Relaxed surfaces of Sc2Ni3Si (P63/mmc)

Miller indices refer to the conventional cell with roughly a = 5.0 Å, c = 7.7 Å. A slab's termination, or an adsorbate's site, needn't be the most stable one. Unless it was free, the lattice is the bulk crystal's, which may come from another functional.

A (10-12) slab with N added as an adsorbate (1 N, 18 Ni, 12 Sc and 6 Si atoms), relaxed in RPBE with the first 21 atoms held:
37
Lattice="5.0514 0 0 0 11.71 0 0 0 23.3308" pbc="T T F"
Sc 0 2.803 6.395
Ni 1.253 0.189 6.84
Ni 3.799 0.189 6.84
Sc 2.526 9.274 6.907
Ni 0 5.478 7.242
Si 0 7.773 7.423
Si 2.526 1.973 7.573
Ni 0 10.118 7.91
Sc 2.526 6.19 7.996
Ni 1.249 3.711 8.499
Ni 3.802 3.711 8.499
Sc 0 1.117 8.918
Sc 2.526 11.163 9.159
Ni 1.282 8.509 9.37
Ni 3.769 8.509 9.37
Sc 0 5.87 9.761
Ni 2.526 2.116 10.034
Si 2.526 4.491 10.415
Si 0 10.346 10.415
Ni 2.526 6.865 10.797
Sc 0 3.112 11.07
Ni 1.234 0.483 11.375
Ni 3.728 0.477 11.413
Sc 2.507 9.626 11.773
Sc 5.046 7.875 11.907
Ni 1.267 5.268 12.328
Ni 3.834 5.236 12.358
Sc 2.586 2.832 12.904
Ni 5.026 10.554 12.913
Si 2.533 7.012 13.243
Si 4.889 1.118 13.34
Ni 0.148 3.445 13.666
Ni 1.247 8.781 14.016
Ni 3.796 8.778 14.015
Sc 2.239 11.678 14.111
N 1.274 1.801 14.229
Sc 0.012 6.179 14.42

A (10-12) slab with N added as an adsorbate (1 N, 18 Ni, 12 Sc and 6 Si atoms), relaxed in RPBE with the first 21 atoms held:
37
Lattice="5.0514 0 0 0 11.71 0 0 0 23.3308" pbc="T T F"
Sc 0 2.803 6.395
Ni 1.253 0.189 6.84
Ni 3.799 0.189 6.84
Sc 2.526 9.274 6.907
Ni 0 5.478 7.242
Si 0 7.773 7.423
Si 2.526 1.973 7.573
Ni 0 10.118 7.91
Sc 2.526 6.19 7.996
Ni 1.249 3.711 8.499
Ni 3.802 3.711 8.499
Sc 0 1.117 8.918
Sc 2.526 11.163 9.159
Ni 1.282 8.509 9.37
Ni 3.769 8.509 9.37
Sc 0 5.87 9.761
Ni 2.526 2.116 10.034
Si 2.526 4.491 10.415
Si 0 10.346 10.415
Ni 2.526 6.865 10.797
Sc 0 3.112 11.07
Ni 1.272 0.503 11.445
Ni 3.779 0.503 11.445
Sc 0 7.874 11.91
Sc 2.526 9.703 11.883
Ni 1.236 5.232 12.294
Ni 3.815 5.232 12.294
Sc 2.526 2.849 12.793
Ni 0 10.535 12.903
Si 2.526 6.917 13.216
Si 0 1.197 13.385
Ni 0 3.483 13.599
Ni 1.209 8.598 14.113
Ni 3.842 8.598 14.113
N 2.526 9.898 14.077
Sc 2.526 0.098 14.153
Sc 0 6.081 14.441

A (10-12) slab (18 Ni, 12 Sc and 6 Si atoms), relaxed in RPBE with the first 21 atoms held:
36
Lattice="5.0514 0 0 0 11.71 0 0 0 23.3308" pbc="T T F"
Sc 0 2.803 6.395
Ni 1.253 0.189 6.84
Ni 3.799 0.189 6.84
Sc 2.526 9.274 6.907
Ni 0 5.478 7.242
Si 0 7.773 7.423
Si 2.526 1.973 7.573
Ni 0 10.118 7.91
Sc 2.526 6.19 7.996
Ni 1.249 3.711 8.499
Ni 3.802 3.711 8.499
Sc 0 1.117 8.918
Sc 2.526 11.163 9.159
Ni 1.282 8.509 9.37
Ni 3.769 8.509 9.37
Sc 0 5.87 9.761
Ni 2.526 2.116 10.034
Si 2.526 4.491 10.415
Si 0 10.346 10.415
Ni 2.526 6.865 10.797
Sc 0 3.112 11.07
Ni 1.283 0.472 11.457
Ni 3.771 0.473 11.462
Sc 2.523 9.527 11.671
Sc 5.049 7.867 11.917
Ni 1.248 5.271 12.33
Ni 3.802 5.271 12.332
Sc 2.526 2.797 12.837
Ni 0.002 10.575 12.922
Si 2.526 7.007 13.257
Si 0.007 1.21 13.41
Ni 5.05 3.507 13.593
Sc 2.522 11.425 13.92
Ni 1.259 8.793 13.991
Ni 3.801 8.793 13.995
Sc 0 6.178 14.438
